Relaxed structures: amorphous SiO2/HfO2 with an oxide layer of 75% Dy and 25% V

Each slab has the added oxide between SiO2 below and HfO2 above. Learned potentials melted, quenched and relaxed it. DFT then relaxed only its middle, for up to 12 steps.

A slab (Dy6Hf24O110Si24V2), relaxed in r2SCAN:
166
Lattice="10.5 0 0 0 10.5 0 0 0 29" pbc="T T F"
O 10.41 6.859 5.048
O 7.79 6.24 5.058
O 4.939 6.402 5.11
O 6.233 4.165 5.283
O 9.533 4.225 5.389
O 2.525 7.428 5.433
O 0.733 9.463 5.42
O 2.498 0.951 5.598
Si 6.339 5.727 5.613
Si 9.263 5.832 5.641
O 10.414 1.648 5.705
O 7.831 2.153 5.68
O 5.089 1.95 5.842
Si 0.988 7.881 5.769
Si 1.001 0.464 6.046
Si 9.294 2.764 6.114
Si 6.422 2.822 6.151
Si 3.802 6.824 6.225
Si 3.625 1.691 6.51
O 2.949 3.075 6.997
O 6.349 5.993 7.22
O 4.55 7.909 7.19
O 3.467 5.588 7.259
O 9.305 6.053 7.265
O 0.857 7.606 7.371
O 1.061 4.887 7.608
O 0.977 0.293 7.652
O 3.947 0.714 7.743
O 9.174 3.035 7.738
O 6.599 3.22 7.738
O 7.126 8.416 7.695
Si 2.572 4.368 7.871
Si 5.906 7.375 7.925
Si 0.24 6.236 8.001
O 9.079 9.995 8.384
O 6.504 0.295 8.488
Si 7.905 3.385 8.715
Si 7.565 9.588 8.714
Si 0.051 10.372 8.905
Si 4.961 0.436 8.966
O 2.712 3.982 9.457
O 7.969 4.83 9.461
O 5.637 7.157 9.508
O 0.597 6.574 9.553
O 10.409 1.192 9.824
O 0.531 9.154 9.822
O 4.667 9.557 9.78
O 7.798 2.304 9.921
O 4.803 1.642 10.016
O 7.246 9.106 10.255
Si 5.71 8.483 10.438
Si 1.102 7.826 10.541
Si 8.253 5.21 11.039
Si 2.476 3.708 11.051
O 2.569 8.114 11.078
O 9.847 4.843 11.214
Si 0.119 1.523 11.367
O 1.231 2.689 11.44
Si 7.664 2.486 11.514
Si 4.715 1.784 11.633
O 7.859 6.623 11.61
O 1.969 5.099 11.732
O 3.843 3.181 11.761
O 7.542 4.029 11.924
O 0.334 7.242 11.911
Si 0.472 5.628 12.042
O 5.442 8.295 12.002
O 0.713 0.209 12.103
O 6.326 1.8 12.132
O 9.095 1.801 12.097
O 3.99 0.594 12.386
Dy 3.482 9.107 12.773
Dy 7.312 8.005 13.197
O 9.291 9.474 13.534
O 0.167 5.263 13.628
Si 0.315 10.105 13.56
O 1.551 9.199 14.031
O 6.718 10.008 14.237
Hf 8.35 0.705 14.382
O 0.025 0.937 14.472
O 8.236 6.377 14.676
O 5.834 7.484 14.787
O 2.412 3.704 14.922
V 9.906 6.23 14.912
O 8.416 2.594 14.971
Dy 0.192 3.062 15.192
O 10.458 7.757 15.422
O 3.765 9.114 15.389
O 2.491 6.404 15.457
O 4.932 4.952 15.689
V 3.213 4.881 15.778
Hf 5.717 9.345 15.914
Hf 2.017 8.356 15.998
O 10.176 5.169 16.148
Hf 6.575 6.244 16.227
O 8.438 0.244 16.284
O 5.711 0.848 16.541
O 7.317 8.176 16.706
O 7.699 4.676 16.887
Dy 7.339 2.46 16.958
Hf 9.296 9.014 16.961
O 0.768 9.676 16.974
O 0.247 3.065 17.267
O 2.937 4.425 17.486
O 9.516 7.09 17.819
O 5.569 6.321 18.043
O 2.115 7.711 17.959
O 5.05 9.279 17.997
O 5.484 2.926 18.146
Hf 9.39 4.755 18.133
Hf 5.043 0.859 18.402
O 3.015 0.99 18.588
Hf 4.49 4.544 18.714
O 8.64 2.81 18.776
O 8.993 9.64 18.8
Dy 1.66 2.732 18.926
Dy 1.598 9.867 19.075
O 6.821 0.846 19.315
O 0.653 5.007 19.314
Hf 5.036 7.799 19.403
O 8.268 5.614 19.52
O 0.283 1.101 19.601
Hf 1.743 6.674 19.622
Hf 8.712 7.526 19.606
Hf 8.768 1.043 19.704
O 3.676 6.176 19.753
O 3.47 3.516 20.038
O 0.206 8.163 20.095
O 6.901 8.314 20.065
O 3.366 8.748 20.098
O 1.764 2.021 21.695
O 5.262 2.02 21.695
O 8.763 2.02 21.696
O 1.761 7.27 21.696
O 5.263 7.27 21.698
O 8.763 7.27 21.698
O 1.766 4.546 21.888
O 5.263 4.545 21.891
O 8.764 4.543 21.894
O 1.764 9.796 21.891
O 5.266 9.795 21.89
O 8.763 9.794 21.895
Hf 0.015 3.432 22.179
Hf 3.514 3.431 22.18
Hf 7.012 3.432 22.18
Hf 0.014 8.681 22.182
Hf 3.513 8.682 22.18
Hf 7.013 8.681 22.184
Hf 1.765 0.768 23.278
Hf 5.264 0.766 23.278
Hf 8.763 0.766 23.28
Hf 1.765 6.016 23.278
Hf 5.263 6.016 23.28
Hf 8.764 6.016 23.28
O 0.014 2.058 23.649
O 3.51 7.309 23.65
O 3.513 2.059 23.651
O 7.01 2.058 23.65
O 0.017 4.866 23.704
O 3.514 4.868 23.707
O 7.012 4.869 23.704
O 0.014 7.306 23.653
O 7.013 7.308 23.656
O 0.014 10.119 23.705
O 3.515 10.119 23.704
O 7.013 10.119 23.709

A slab (Dy6Hf24O110Si24V2), relaxed in r2SCAN:
166
Lattice="10.5 0 0 0 10.5 0 0 0 29" pbc="T T F"
O 7.074 5.351 5.125
O 8.519 3.264 5.196
O 4.987 6.878 5.285
O 9.658 9.838 5.316
O 0.181 1.954 5.464
O 0.359 4.674 5.476
O 10.15 7.222 5.487
O 5.812 2.971 5.563
O 3.707 4.437 5.599
O 2.232 6.563 5.554
O 7.643 7.976 5.565
Si 7.146 3.866 5.793
Si 6.57 6.749 5.775
Si 9.993 3.36 5.887
Si 3.713 6.039 5.947
Si 9.18 8.419 5.992
Si 0.029 0.477 6.116
Si 0.732 6.16 6.056
O 3.584 1.677 6.208
Si 4.358 3.107 6.297
O 1.559 10.446 6.324
Si 2.772 0.63 7.166
O 7.267 3.893 7.418
O 6.54 6.491 7.363
O 9.819 3.483 7.499
O 9.779 0.637 7.56
O 3.912 6.239 7.551
O 9.44 8.628 7.611
O 0.684 6.24 7.686
O 3.672 9.899 7.768
O 4.418 3.445 7.867
O 2.139 1.494 8.394
Si 8.556 4.02 8.373
Si 5.299 6.483 8.375
Si 9.726 9.904 8.637
O 8.817 5.601 8.696
Si 10.262 6.24 9.013
O 5.137 7.967 9.037
Si 4.126 9.237 9.209
O 0.746 10.034 9.195
Si 4.765 3.721 9.428
O 5.46 5.224 9.426
Si 1.351 0.975 9.694
O 8.523 3.284 9.803
O 9.924 7.553 9.895
O 0.335 2.144 10.031
O 5.668 2.476 10.043
O 0.594 5.297 10.013
O 8.905 9.803 10.008
O 4.874 10.447 9.986
O 2.879 8.716 10.126
O 3.444 3.781 10.397
Si 5.605 1.063 10.883
Si 9.623 2.751 10.887
O 2.158 0.538 11.037
Si 9.604 8.665 11.015
O 6.992 0.354 11.382
Si 2.114 9.427 11.395
Si 0.477 5.292 11.622
O 0.526 9.064 11.694
O 8.99 1.745 11.899
O 10.215 3.882 11.941
Si 3.18 4.217 11.951
O 2.015 5.344 12.13
O 8.347 8.613 12.162
O 4.888 1.389 12.312
O 4.62 4.966 12.339
O 10.09 6.447 12.275
O 2.962 9.077 12.711
Si 7.517 10.004 12.673
O 2.79 3.069 12.979
O 7.33 4.37 13.16
O 6.089 9.873 13.519
V 5.816 4.969 13.581
O 8.501 0.113 13.817
Si 5.289 0.808 13.784
Dy 8.393 2.377 13.796
Dy 8.664 6.606 13.796
O 6.248 6.526 14.181
O 1.43 10.45 14.54
O 6.246 1.878 14.563
Dy 2.022 2.022 14.6
O 3.954 0.594 14.685
Hf 2.974 9.149 14.666
O 3.034 7.065 14.805
O 5.051 4.25 14.939
O 9.998 7.903 14.85
O 10.229 2.118 15.049
O 9.839 5.18 14.974
Dy 10.002 10.008 15.383
Dy 1.03 6.588 15.582
O 7.956 3.351 15.957
Dy 4.812 6.595 16.008
O 4.703 8.832 15.996
O 1.617 3.605 16.226
Hf 9.954 3.676 16.304
Hf 6.12 3.075 16.43
O 1.64 8.646 16.362
O 8.018 9.134 16.383
O 5.95 4.965 17.138
O 6.041 1.228 17.321
O 0.305 5.492 17.548
Hf 4.981 9.965 17.545
O 0.156 0.198 17.632
O 3.199 0.472 17.644
O 3.202 6.016 17.558
O 6.831 7.113 17.807
V 7.824 8.505 17.883
Hf 2.196 4.278 18.004
O 9.625 2.884 18.123
O 3.875 3.173 18.143
Hf 1.737 9.533 18.106
O 9.37 8.111 18.55
O 3.878 8.663 18.659
O 6.748 9.651 18.661
O 6.825 3.25 18.816
Hf 6.706 5.257 18.942
Hf 10.401 1.5 19.194
O 1.437 7.915 19.241
Hf 6.87 1.339 19.262
Hf 3.262 1.686 19.317
O 1.559 2.808 19.271
Hf 10.372 6.503 19.261
Hf 3.294 6.932 19.371
O 8.614 5.569 19.729
O 1.665 0.319 19.812
O 8.655 0.632 19.799
O 5.02 0.663 19.776
O 1.716 5.49 19.787
O 4.978 5.712 19.805
O 6.847 1.61 21.45
O 6.846 6.861 21.447
O 10.347 6.862 21.447
O 3.342 1.614 21.45
O 10.345 1.613 21.453
O 3.341 6.864 21.452
O 3.345 4.335 21.646
O 6.845 4.333 21.64
O 10.346 4.334 21.649
O 3.344 9.586 21.649
O 6.846 9.582 21.643
O 10.344 9.585 21.644
Hf 1.593 0.2 21.936
Hf 5.096 0.198 21.932
Hf 8.595 0.2 21.934
Hf 1.596 5.45 21.935
Hf 5.095 5.449 21.931
Hf 8.596 5.448 21.93
Hf 3.345 2.862 23.036
Hf 6.845 2.863 23.033
Hf 10.344 2.862 23.039
Hf 3.344 8.113 23.037
Hf 6.846 8.111 23.033
Hf 10.344 8.111 23.033
O 1.595 1.568 23.41
O 5.094 1.566 23.404
O 8.595 1.567 23.409
O 1.593 6.817 23.41
O 5.097 6.815 23.405
O 8.596 6.817 23.403
O 1.595 4.01 23.463
O 5.096 4.008 23.458
O 8.591 4.01 23.46
O 1.592 9.26 23.461
O 5.096 9.257 23.459
O 8.594 9.259 23.46

A slab (Dy6Hf24O110Si24V2), relaxed in r2SCAN:
166
Lattice="10.5 0 0 0 10.5 0 0 0 29" pbc="T T F"
O 1.726 0.815 5.055
O 8.563 4.352 5.109
O 8.873 7.211 5.188
O 9.904 9.843 5.176
O 4.494 1.259 5.254
O 7.326 1.817 5.379
O 9.898 2.016 5.413
O 2.766 3.223 5.436
Si 0.227 0.651 5.717
Si 2.967 1.622 5.747
O 5.592 3.574 5.66
O 6.58 5.995 5.717
Si 8.563 2.838 5.794
Si 8.208 5.837 5.764
Si 5.797 2.002 5.922
O 1.761 5.754 5.941
Si 9.53 8.482 6.004
Si 2.728 4.519 6.39
Si 5.654 4.928 6.526
O 0.451 7.987 6.558
O 4.114 5.325 6.651
Si 1.43 6.865 7.092
O 8.553 8.902 7.217
O 0.432 0.506 7.333
O 2.876 1.287 7.341
O 8.64 5.703 7.335
O 8.455 3.114 7.408
O 5.712 1.647 7.493
O 2.737 7.598 7.722
O 2.188 3.916 7.805
O 6.353 4.644 7.972
Si 7.969 4.474 8.182
Si 1.719 0.686 8.316
O 0.811 6.047 8.344
O 6.681 10.021 8.635
Si 8.082 9.222 8.714
Si 5.997 0.976 8.905
Si 1.377 4.651 8.999
O 2.244 9.798 8.969
Si 2.81 8.314 9.169
O 1.433 1.625 9.591
O 8.026 7.86 9.589
O 9.105 10.214 9.57
O 4.598 0.746 9.728
O 8.101 4.569 9.729
O 4.348 8.105 9.69
O 0.195 4.013 9.803
O 6.877 1.921 9.887
O 2.633 4.729 10.129
O 1.905 7.774 10.462
Si 1.395 1.502 11.192
Si 8.057 7.637 11.214
Si 4.929 8.135 11.195
Si 9.186 10.365 11.191
Si 4.378 0.644 11.329
Dy 9.245 4.412 11.37
Si 6.989 1.952 11.527
O 6.419 7.696 11.537
O 0.108 0.592 11.625
Si 2.204 4.359 11.629
O 2.823 0.907 11.717
O 8.956 8.89 11.825
O 4.721 9.619 11.787
O 7.946 0.66 11.857
O 1.313 2.997 11.898
O 8.711 6.379 11.89
Si 2.124 7.19 11.94
O 5.461 1.595 12.086
O 1.387 5.725 12.124
O 7.656 3.195 12.223
O 3.837 7.255 12.156
O 3.483 4.339 12.629
O 1.8 7.927 13.345
Si 3.287 4.492 14.23
O 4.158 10.011 14.244
Hf 3.725 7.938 14.324
O 5.619 7.057 14.4
O 1.764 4.15 14.625
O 3.22 6.059 14.805
O 4.46 3.628 14.909
O 1.924 1.045 15.055
O 7.303 5.13 15.375
Dy 0.983 6.498 15.452
V 3.179 0.071 15.578
Dy 6.169 10.094 15.553
O 2.274 8.728 15.69
O 9.717 1.402 15.834
O 6.976 1.706 15.842
V 6.448 6.553 15.791
O 7.361 8.199 15.843
Hf 6.08 3.495 16.023
Dy 0.733 2.996 16.066
O 10.01 8.084 16.108
Dy 0.383 10.044 16.095
O 10.33 4.946 16.347
O 4.621 8.631 16.279
O 4.408 0.992 16.35
O 5.214 5.564 16.665
Hf 8.51 1.436 17.42
O 2.333 10.461 17.387
Hf 8.591 8.406 17.543
O 2.159 6.542 17.557
O 7.107 10.233 17.577
O 4.87 3.191 17.742
O 2.318 3.309 17.716
O 7.472 3.376 17.703
O 7.354 6.617 17.718
O 9.586 10.174 17.816
Hf 3.273 8.503 17.873
Dy 8.985 5.021 18.04
Hf 3.743 5.073 18.118
O 10.091 2.664 18.169
Hf 3.629 1.429 18.342
O 9.82 7.221 18.631
O 4.521 7.084 18.657
O 4.458 9.949 18.728
Hf 6.305 3.24 19.405
Hf 1.08 3.27 19.399
Hf 6.287 6.606 19.448
Hf 1.052 6.667 19.41
Hf 6.287 10.351 19.446
O 5.09 4.877 19.59
O 10.455 4.912 19.602
O 7.64 1.466 19.667
O 5.115 1.597 19.692
O 2.247 8.287 19.685
O 7.255 8.488 19.719
O 2.329 1.664 19.827
O 2.444 4.988 19.784
O 7.571 4.966 19.888
O 1.166 3.224 21.508
O 6.415 3.224 21.514
O 1.164 6.726 21.509
O 6.413 6.727 21.514
O 1.163 10.224 21.509
O 6.412 10.225 21.515
O 3.694 3.225 21.707
O 8.943 3.226 21.711
O 3.692 6.725 21.708
O 8.941 6.728 21.712
O 3.691 10.226 21.708
O 8.94 10.226 21.711
Hf 2.58 1.476 21.992
Hf 7.83 1.476 21.999
Hf 2.581 4.974 21.992
Hf 7.831 4.976 21.998
Hf 2.579 8.475 21.992
Hf 7.827 8.477 22.001
Hf 5.166 3.224 23.098
Hf 10.418 3.225 23.096
Hf 5.164 6.724 23.098
Hf 10.417 6.726 23.095
Hf 5.163 10.225 23.099
Hf 10.416 10.225 23.095
O 1.212 1.476 23.463
O 4.019 1.476 23.521
O 6.46 1.475 23.471
O 9.271 1.476 23.524
O 1.212 4.973 23.463
O 4.02 4.975 23.522
O 6.461 4.975 23.468
O 9.273 4.978 23.523
O 1.212 8.476 23.466
O 4.019 8.475 23.52
O 6.46 8.475 23.473
O 9.272 8.477 23.524

A slab (Dy6Hf24O110Si24V2), relaxed in r2SCAN:
166
Lattice="10.5 0 0 0 10.5 0 0 0 29" pbc="T T F"
O 9.453 1.031 5.092
O 2.692 1.472 5.105
O 0.976 9.902 5.084
O 3.265 4.152 5.327
O 9.105 8.671 5.291
O 3.424 9.337 5.277
O 4.354 6.725 5.351
O 8.498 3.562 5.474
Si 9.963 10.041 5.604
O 0.69 3.065 5.723
Si 2.359 10.477 5.699
O 5.934 4.643 5.762
O 8.193 6.123 5.818
Si 9.647 2.476 5.887
Si 2.338 2.895 5.855
Si 4.397 5.188 5.965
Si 4.208 8.184 6.098
Si 7.524 4.675 6.202
Si 8.807 7.499 6.424
O 5.645 8.907 6.376
O 9.979 10.101 7.226
O 2.252 0.192 7.332
O 10.143 7.243 7.287
O 2.799 2.696 7.412
O 9.347 2.107 7.45
O 3.961 5.355 7.534
O 3.351 7.867 7.451
O 7.769 8.031 7.531
O 7.481 0.161 7.578
Si 6.704 9.219 7.561
O 7.533 4.379 7.789
Si 9.003 0.622 8.008
Si 2.952 1.328 8.276
Si 3.072 6.487 8.286
O 1.5 6.109 8.419
O 4.458 0.77 8.54
Si 0.059 6.737 8.764
O 6.001 9.212 9.031
Si 8.097 4.831 9.207
O 9.542 5.506 9.151
O 9.652 0.515 9.513
O 1.86 1.379 9.513
O 3.72 6.717 9.744
Si 5.006 10.294 9.747
O 7.017 5.881 9.902
O 8.108 3.47 10.024
O 0.108 7.729 10.001
Si 0.501 1.008 10.357
O 3.877 9.336 10.422
O 5.707 0.69 10.866
Si 4.006 7.794 10.894
O 10.325 2.357 11.046
Si 6.955 6.909 11.1
Si 8.8 2.981 11.391
O 5.555 7.54 11.405
O 0.963 0.062 11.586
O 7.782 1.858 11.921
O 8.184 7.272 11.943
Dy 10.373 7.296 12.067
O 3.037 7.494 12.129
Si 6.213 1.54 12.154
O 2.64 2.722 12.269
O 1.283 5.571 12.31
O 5.305 2.85 12.436
O 9.193 4.12 12.413
O 3.882 4.993 12.804
Dy 0.729 3.377 12.94
Si 2.696 6.096 12.93
Si 3.869 3.349 13.068
Si 1.026 10.331 13.247
O 0.357 8.862 13.427
O 6.19 0.662 13.488
O 0.222 1.18 13.838
O 2.403 10.281 14.118
O 2.503 6.496 14.461
O 3.587 3.115 14.688
O 0.616 4.485 14.817
Si 6.624 1.05 15.008
O 8.108 0.572 15.326
O 6.554 2.717 15.262
O 8.407 5.552 15.335
O 5.92 5.253 15.612
Hf 9.942 1.202 15.781
Dy 2.118 8.263 15.816
O 5.428 0.443 15.869
Dy 2.95 1.056 15.871
O 9.053 3.254 15.937
V 7.179 4.229 15.884
V 9.9 4.902 15.917
Dy 2.752 4.89 16.067
O 0.543 10.066 16.299
O 1.07 2.434 16.355
O 0.41 6.352 16.385
O 3.538 6.768 16.813
O 3.562 9.583 16.763
O 7 4.26 17.694
Dy 5.423 6.343 17.747
Hf 5.306 10.05 17.735
O 4.274 4.341 17.844
O 9.544 1.142 17.87
O 4.11 1.443 17.898
O 9.668 4.729 17.876
O 6.43 8.352 17.928
O 6.673 1.153 18.139
O 1.66 4.619 18.071
O 9.45 8.121 18.114
O 1.529 8.163 18.106
O 1.536 1.044 18.335
Hf 0.424 2.845 18.351
Hf 0.242 9.851 18.382
Hf 5.478 2.826 18.491
Hf 0.214 6.5 18.456
O 4.081 9.783 19.432
Hf 8.141 1.103 19.549
O 4.064 6.461 19.541
Hf 7.922 8.189 19.5
Hf 2.983 1.081 19.639
Hf 3.019 4.657 19.583
Hf 8.213 4.661 19.562
Hf 2.902 8.114 19.619
O 9.329 2.899 19.68
O 6.816 6.298 19.788
O 9.279 9.943 19.785
O 9.311 6.319 19.89
O 1.597 2.928 20.022
O 4.128 2.885 19.983
O 6.811 2.983 20.033
O 1.567 6.381 20.039
O 1.565 9.804 20.084
O 6.815 9.889 20.057
O 2.701 1.134 21.686
O 7.951 1.134 21.688
O 2.7 4.628 21.684
O 7.95 4.63 21.689
O 2.699 8.133 21.681
O 7.948 8.132 21.687
O 0.173 1.137 21.882
O 5.422 1.129 21.876
O 0.171 4.632 21.88
O 5.422 4.626 21.881
O 0.171 8.133 21.882
O 5.421 8.128 21.878
Hf 1.29 2.885 22.17
Hf 6.54 2.878 22.169
Hf 1.285 6.382 22.166
Hf 6.536 6.378 22.169
Hf 1.287 9.884 22.168
Hf 6.538 9.88 22.169
Hf 3.954 1.128 23.269
Hf 9.203 1.133 23.273
Hf 3.951 4.626 23.27
Hf 9.203 4.631 23.273
Hf 3.949 8.127 23.267
Hf 9.2 8.131 23.272
O 2.659 2.882 23.645
O 7.909 2.882 23.645
O 2.655 6.383 23.637
O 7.905 6.385 23.644
O 2.657 9.879 23.641
O 7.906 9.882 23.644
O 5.101 2.875 23.695
O 10.351 2.884 23.698
O 5.096 6.376 23.693
O 10.347 6.381 23.695
O 5.098 9.878 23.691
O 10.348 9.883 23.693

A slab (Dy6Hf24O110Si24V2), relaxed in r2SCAN:
166
Lattice="10.5 0 0 0 10.5 0 0 0 29" pbc="T T F"
O 9.097 1.572 5.004
O 8.231 4.339 5.093
O 7.171 6.848 5.095
O 8.261 9.441 5.15
O 0.413 10.182 5.394
Si 9.341 0.075 5.655
O 3.192 10.084 5.745
Si 8.939 3.014 5.796
O 5.529 4.785 5.765
Si 7.1 5.345 5.775
Si 7.196 8.347 5.782
O 5.653 8.899 5.8
O 5.599 0.946 5.979
O 2.897 3.779 6.218
O 10.487 3.394 6.307
Si 4.717 10.113 6.365
Si 1.708 10.411 6.377
O 1.726 1.472 6.816
O 7.702 2.66 6.82
Si 4.393 4.19 6.823
Si 1.526 3.075 6.881
Si 6.295 1.896 7.117
O 9.164 0.213 7.273
O 7.541 5.536 7.334
O 7.702 8.119 7.312
O 5.116 2.912 7.519
O 1.435 9.415 7.634
O 4.487 10.1 7.974
O 4.138 5.215 8.056
O 6.744 0.899 8.308
Si 7.386 6.855 8.278
O 1.603 3.578 8.414
Si 8.28 0.438 8.594
O 5.848 6.997 8.777
Si 1.607 9.226 9.194
O 9.283 1.492 9.336
Si 4.919 5.769 9.33
O 2.402 7.807 9.26
O 8.575 7.008 9.359
Si 4.162 0.227 9.486
O 8.227 9.616 9.61
O 2.549 10.478 9.704
O 4.677 1.788 9.839
O 5.699 4.459 9.798
O 0.17 8.969 9.848
O 7.318 2.699 10.012
Si 1.149 3.931 9.952
Si 9.17 8.36 10.176
Si 5.759 2.93 10.291
O 1.222 5.578 10.283
O 10.085 3.627 10.421
Si 8.84 2.488 10.543
O 3.857 6.114 10.485
Si 2.386 6.746 10.451
O 4.847 9.89 10.677
O 2.128 3.265 11.05
O 9.309 7.683 11.628
O 2.121 7.582 11.812
O 8.751 1.618 11.905
O 5.725 3.175 11.921
O 8.193 4.279 12.024
O 6.096 5.954 12.208
Dy 9.842 5.676 12.267
Si 5.18 10.001 12.261
O 6.774 10.269 12.314
Si 6.667 4.499 12.444
Si 2.024 3.124 12.702
O 4.61 8.547 12.81
Si 7.865 0.781 12.974
O 1.695 1.642 13.139
Si 3.03 8.031 13.084
O 4.481 0.67 13.177
O 1.137 4.393 13.303
O 3.454 3.545 13.5
O 8.93 10.374 13.783
O 3.331 6.687 13.928
O 7.099 1.76 14.022
Hf 5.168 2.419 14.001
O 6.287 4.274 14.068
O 2.347 9.046 14.091
Dy 5.528 6.534 14.177
O 8.961 5.764 14.287
O 7.324 7.995 14.365
Dy 2.537 0.711 14.929
Hf 2.382 4.527 15.187
V 9.516 0.415 15.34
V 8.288 7.017 15.284
O 0.567 10.339 15.501
O 9.414 2.122 15.592
Dy 7.907 3.875 15.707
O 4.56 2.2 15.808
O 1.785 2.79 15.775
O 1.234 6.058 15.79
O 4.141 5.685 16.006
O 7.005 6.059 16.009
Dy 2.764 7.696 15.998
O 9.521 7.675 16.299
O 3.825 9.639 16.35
O 8.706 10.187 16.624
O 9.383 4.648 17.046
O 6.327 3.983 17.215
Dy 0.028 2.656 17.524
Hf 0.14 6.06 17.567
O 6.39 7.929 17.636
Hf 5.468 5.863 17.741
O 1.27 7.991 17.657
O 5.992 0.687 17.771
O 1.393 4.418 17.77
O 0.716 0.519 17.906
Hf 10.076 9.261 17.924
Hf 5.001 9.398 17.939
Hf 5.116 2.577 17.955
O 3.879 7.378 18.118
O 8.677 2.034 18.465
O 3.237 2.153 18.63
O 4.234 4.5 18.647
O 9.36 7.255 18.731
O 3.437 9.722 19.229
O 8.656 9.663 19.24
Hf 7.434 0.872 19.292
Hf 2.033 0.709 19.363
Hf 2.431 4.088 19.369
Hf 7.516 7.836 19.366
Hf 2.363 7.899 19.382
O 6.294 6.199 19.616
O 1.407 6.051 19.663
O 6.03 2.339 19.765
O 1.031 2.545 19.789
O 0.928 9.378 19.815
O 6.173 9.439 19.806
O 2.179 0.758 21.445
O 2.181 4.261 21.446
O 2.181 7.76 21.45
O 7.431 0.765 21.451
O 7.431 4.255 21.451
O 7.43 7.76 21.45
O 4.903 0.761 21.64
O 10.152 0.759 21.64
O 4.903 4.259 21.644
O 10.153 4.261 21.642
O 4.904 7.759 21.645
O 10.152 7.76 21.644
Hf 0.768 2.51 21.927
Hf 6.021 2.51 21.937
Hf 0.769 6.011 21.932
Hf 6.018 6.009 21.934
Hf 0.768 9.51 21.93
Hf 6.018 9.511 21.932
Hf 3.432 0.758 23.03
Hf 8.684 0.759 23.035
Hf 3.431 4.258 23.033
Hf 8.684 4.259 23.035
Hf 3.433 7.758 23.034
Hf 8.683 7.759 23.034
O 2.138 2.51 23.4
O 7.388 2.513 23.414
O 2.138 6.01 23.407
O 7.388 6.011 23.407
O 2.138 9.514 23.405
O 7.388 9.513 23.405
O 4.579 2.507 23.459
O 9.832 2.508 23.455
O 4.579 6.008 23.458
O 9.83 6.01 23.458
O 4.579 9.509 23.456
O 9.83 9.51 23.458
